Relaxed surfaces of RbN6Hf5 (P63/mmc)

Miller indices refer to the conventional cell with roughly a = 3.2 Å, c = 34.5 Å. A slab's termination, or an adsorbate's site, needn't be the most stable one. Unless it was free, the lattice is the bulk crystal's, which may come from another functional.

A (0001) slab (20 Hf, 24 N and 4 Rb atoms), relaxed in r2SCAN:
48
Lattice="3.2231 0 0 0 5.5825 0 0 0 50.5091" pbc="T T F"
Rb 0 0.082 8.015
N 0 1.838 10.304
N 1.612 4.676 10.256
Hf 0 3.712 11.149
Hf 1.612 0.938 11.228
N 1.612 2.802 12.684
N 0 5.574 12.699
Hf 0 1.866 13.993
Hf 1.612 4.65 13.982
N 1.612 0.932 15.211
N 0 3.725 15.212
Hf 0 0.002 16.598
Hf 1.612 2.793 16.599
N 1.612 0.933 17.988
N 0 3.724 17.987
Hf 0 1.862 19.231
Hf 1.612 4.652 19.231
N 0 0.001 20.534
N 1.612 2.791 20.534
Hf 1.612 0.932 21.98
Hf 0 3.723 21.979
N 0 1.861 22.963
N 1.612 4.652 22.961
Rb 0 0 25.255
Rb 1.612 2.792 25.254
N 1.612 0.93 27.546
N 0 3.722 27.548
Hf 0 1.86 28.529
Hf 1.612 4.651 28.53
N 0 0 29.975
N 1.612 2.791 29.975
Hf 1.612 0.93 31.278
Hf 0 3.721 31.278
N 0 1.859 32.521
N 1.612 4.65 32.522
Hf 1.612 2.79 33.911
Hf 0 5.58 33.91
N 0 1.859 35.298
N 1.612 4.649 35.297
Hf 1.612 0.925 36.516
Hf 0 3.723 36.527
N 1.612 2.799 37.81
N 0 5.572 37.825
Hf 0 1.853 39.281
Hf 1.612 4.662 39.36
N 1.612 0.954 40.205
N 0 3.698 40.253
Rb 1.612 2.709 42.494

A (10-13) slab (40 Hf, 48 N and 8 Rb atoms), relaxed in r2SCAN with the first 57 atoms held:
96
Lattice="3.2231 0 0 1.6115 35.6077 0 0 0 30.8214" pbc="T T F"
Hf 3.223 3.673 12.307
Hf 3.223 11.885 12.38
N 3.223 20.095 12.451
Hf 1.612 0.777 12.564
Rb 1.612 32.982 12.698
Hf 3.223 29.579 12.832
N 1.612 10.261 12.944
Hf 1.612 18.471 13.016
Hf 1.612 26.683 13.088
Hf 3.223 23.916 13.376
N 1.612 4.657 13.502
Hf 3.223 8.77 13.54
N 3.223 17.299 13.69
N 3.223 1.963 13.808
N 1.612 22.351 13.955
N 1.612 30.314 13.967
Rb 1.612 14.85 14.054
N 3.223 34.994 14.142
N 1.612 7.349 14.154
N 3.223 27.737 14.3
N 3.223 12.401 14.419
Hf 3.223 20.93 14.568
N 1.612 25.043 14.606
Hf 3.223 5.784 14.732
Hf 1.612 3.017 15.02
Hf 1.612 11.228 15.093
N 1.612 19.439 15.164
Hf 3.223 0.121 15.277
Rb 3.223 32.326 15.411
Hf 1.612 28.923 15.545
N 3.223 9.605 15.657
Hf 3.223 17.815 15.729
Hf 3.223 26.027 15.801
Hf 1.612 23.26 16.089
N 3.223 4 16.215
Hf 1.612 8.114 16.253
N 1.612 16.643 16.403
N 1.612 1.307 16.521
N 3.223 21.695 16.668
N 3.223 29.658 16.68
Rb 3.223 14.194 16.767
N 3.223 6.692 16.867
N 1.612 34.337 16.855
N 1.612 27.081 17.013
N 1.612 11.744 17.132
Hf 1.612 20.273 17.281
N 3.223 24.387 17.319
Hf 1.612 5.128 17.445
Hf 3.223 2.36 17.733
Hf 3.223 10.572 17.805
N 3.223 18.782 17.877
Hf 3.223 35.072 17.99
Rb 1.612 31.669 18.124
Hf 3.223 28.266 18.258
N 1.612 8.949 18.37
Hf 1.612 17.159 18.442
Hf 1.612 25.37 18.514
Hf 3.223 25.213 8.268
N 1.612 23.68 8.571
N 1.612 0.996 8.827
Rb 3.223 34.035 9.1
N 1.612 26.423 9.243
Hf 3.223 22.305 9.287
N 1.612 20.821 9.726
Hf 3.223 1.549 9.833
Hf 3.223 19.323 10.463
Hf 3.223 27.322 10.499
Rb 3.223 15.241 10.718
Hf 1.612 24.589 10.749
N 1.612 18.069 10.904
N 1.612 2.798 11.233
N 3.223 23.024 11.273
N 3.223 0.111 11.41
N 1.612 28.388 11.645
N 1.612 12.966 11.737
Hf 1.612 21.599 11.902
N 3.223 25.727 11.913
N 1.612 3.321 18.905
Hf 3.223 7.445 18.915
N 3.223 16.078 19.083
N 3.223 0.642 19.197
N 1.612 28.897 19.335
N 1.612 6.024 19.549
N 3.223 26.237 19.552
N 3.223 10.976 19.917
Hf 3.223 4.456 20.072
Rb 1.612 13.814 20.118
Hf 1.612 1.729 20.323
Hf 1.612 9.724 20.358
Hf 1.612 27.591 21.015
N 3.223 8.224 21.091
Hf 1.612 6.743 21.535
N 3.223 2.629 21.578
N 3.223 27.861 22.063
N 3.223 5.37 22.249
Hf 1.612 3.839 22.551

A (10-12) slab (40 Hf, 48 N and 8 Rb atoms), relaxed in r2SCAN with the first 36 atoms held:
96
Lattice="3.2231 0 0 0 35.0564 0 0 0 27.1103" pbc="T T F"
N 1.612 24.11 11.498
N 0 19.053 11.624
Hf 1.612 2.493 11.78
N 1.612 26.845 11.939
Hf 0 10.538 12.136
Rb 1.612 16.639 12.177
Hf 0 22.741 12.219
Rb 0 34.167 12.177
N 1.612 6.434 12.416
Hf 1.612 30.785 12.574
N 0 14.226 12.73
N 0 3.772 12.929
N 1.612 9.168 12.857
N 1.612 21.3 12.929
Hf 0 27.918 13.054
N 1.612 1.228 13.461
Hf 1.612 13.109 13.493
Hf 0 7.653 13.555
Hf 0 19.725 13.618
Hf 1.612 25.181 13.555
N 0 31.606 13.649
Hf 1.612 4.916 14.056
N 0 11.534 14.181
N 1.612 29.062 14.181
N 0 23.666 14.253
N 1.612 18.608 14.38
Hf 0 2.049 14.536
N 0 26.4 14.694
Hf 1.612 10.093 14.891
Rb 0 16.195 14.933
Rb 1.612 33.723 14.933
Hf 1.612 22.296 14.975
N 0 5.989 15.172
Hf 0 30.341 15.33
N 1.612 13.781 15.486
N 0 8.724 15.613
N 1.612 2.162 7.98
Hf 0 20.744 8.272
Hf 1.612 25.985 8.288
Rb 0 16.871 8.588
Hf 1.612 5.671 8.747
N 0 24.516 8.735
N 1.612 19.609 8.8
Rb 1.612 34.783 8.804
Hf 0 2.879 8.858
N 0 12.285 9.025
N 1.612 30.012 8.983
N 0 27.211 9.196
Hf 1.612 11.196 9.516
Hf 1.612 23.255 9.454
N 0 6.826 9.677
Hf 0 31.013 9.878
N 1.612 14.949 10.017
Hf 1.612 28.372 10.108
N 0 9.6 10.235
N 0 21.726 10.206
N 1.612 4.311 10.276
Hf 0 13.858 10.521
N 0 1.713 10.712
Hf 1.612 8.086 10.774
Hf 1.612 20.109 10.881
Hf 0 25.602 10.851
N 1.612 32.046 10.918
Hf 0 5.377 11.35
N 0 29.481 11.413
N 1.612 11.854 11.521
N 0 20.98 15.59
N 1.612 3.353 15.697
Hf 1.612 27.457 15.76
N 0 0.788 16.192
Hf 0 12.725 16.229
Hf 1.612 7.232 16.259
Hf 0 24.747 16.336
N 1.612 31.121 16.399
Hf 1.612 18.976 16.589
N 0 28.523 16.834
N 1.612 11.108 16.905
N 1.612 23.234 16.876
Hf 0 4.462 17.002
N 0 17.885 17.093
Hf 1.612 1.821 17.233
N 1.612 26.008 17.433
Hf 0 21.638 17.595
Hf 0 9.579 17.657
N 1.612 5.622 17.914
N 0 2.822 18.128
N 1.612 20.549 18.085
N 0 13.224 18.311
Hf 1.612 29.955 18.252
Rb 0 33.107 18.307
N 1.612 8.318 18.376
Hf 0 27.163 18.363
Rb 1.612 15.963 18.522
Hf 0 6.849 18.823
Hf 1.612 12.09 18.839
N 0 30.672 19.13

A (10-11) slab (40 Hf, 48 N and 8 Rb atoms), relaxed in r2SCAN with the first 37 atoms held:
96
Lattice="3.2231 0 0 1.6115 34.7214 0 0 0 26.9286" pbc="T T F"
N 1.612 21.73 11.391
Hf 3.223 10.939 11.454
Hf 1.612 2.891 11.739
Hf 1.612 25.648 11.707
N 3.223 14.662 11.754
N 1.612 29.567 12.023
N 1.612 6.87 12.059
Hf 3.223 20.214 12.202
N 1.612 9.631 12.282
Rb 1.612 34.273 12.403
N 3.223 24.193 12.523
Hf 1.612 13.609 12.603
N 3.223 26.954 12.746
N 3.223 4.257 12.782
Hf 3.223 8.175 13.098
N 1.612 19.162 13.051
Hf 3.223 30.933 13.067
N 3.223 12.094 13.414
Hf 1.612 22.885 13.351
N 1.612 1.764 13.514
Hf 1.612 5.487 13.815
Rb 3.223 16.8 13.794
Hf 1.612 28.112 13.773
N 1.612 31.836 14.073
Hf 1.612 10.714 14.236
N 3.223 21.505 14.173
Hf 3.223 2.667 14.521
N 1.612 14.438 14.537
Hf 3.223 25.424 14.489
N 3.223 6.645 14.842
N 3.223 29.343 14.805
Hf 1.612 19.99 14.984
N 3.223 9.406 15.064
Rb 3.223 34.048 15.185
N 1.612 23.969 15.305
Hf 3.223 13.385 15.385
N 1.612 26.73 15.528
Rb 3.223 14.246 6.484
N 1.612 3.737 7.74
Hf 1.612 29.963 7.871
Rb 3.223 33.976 8.028
Hf 1.612 5.743 8.331
N 1.612 31.811 8.358
N 1.612 14.503 8.757
Hf 1.612 11.188 8.855
N 3.223 21.826 8.885
Hf 3.223 3.338 8.952
Hf 3.223 25.914 9.162
N 3.223 7.079 9.34
N 3.223 29.729 9.308
N 3.223 9.883 9.473
Hf 1.612 20.621 9.509
N 1.612 24.477 9.745
Hf 3.223 13.826 9.789
N 1.612 27.188 9.96
N 1.612 4.557 10.227
Hf 1.612 8.419 10.268
N 3.223 19.42 10.297
Hf 1.612 31.272 10.341
Hf 3.223 23.134 10.365
Rb 1.612 17.048 10.48
N 3.223 2.059 10.667
N 1.612 12.269 10.724
Hf 3.223 28.351 10.878
Hf 3.223 5.724 11.023
N 3.223 32.109 11.323
N 1.612 4.032 15.556
Hf 1.612 7.948 15.812
Hf 1.612 30.696 15.821
N 3.223 18.969 15.909
Hf 3.223 22.693 16.11
N 1.612 11.843 16.191
N 3.223 1.497 16.257
N 1.612 21.378 16.746
Hf 3.223 27.843 16.695
Hf 3.223 5.244 16.77
Rb 1.612 16.513 17.046
N 3.223 31.577 16.984
Hf 1.612 2.62 17.231
Hf 3.223 10.468 17.195
N 3.223 14.189 17.284
Hf 1.612 25.203 17.38
N 1.612 29.166 17.515
N 1.612 6.442 17.61
N 1.612 9.14 17.815
Hf 3.223 19.961 17.832
N 3.223 3.685 18.024
N 3.223 26.366 18.011
Hf 1.612 12.969 18.084
N 3.223 23.602 18.123
Hf 3.223 7.737 18.381
Hf 3.223 30.299 18.489
Rb 1.612 33.66 18.647
N 3.223 11.777 18.687
Hf 1.612 22.226 18.736
N 1.612 20.141 19.081
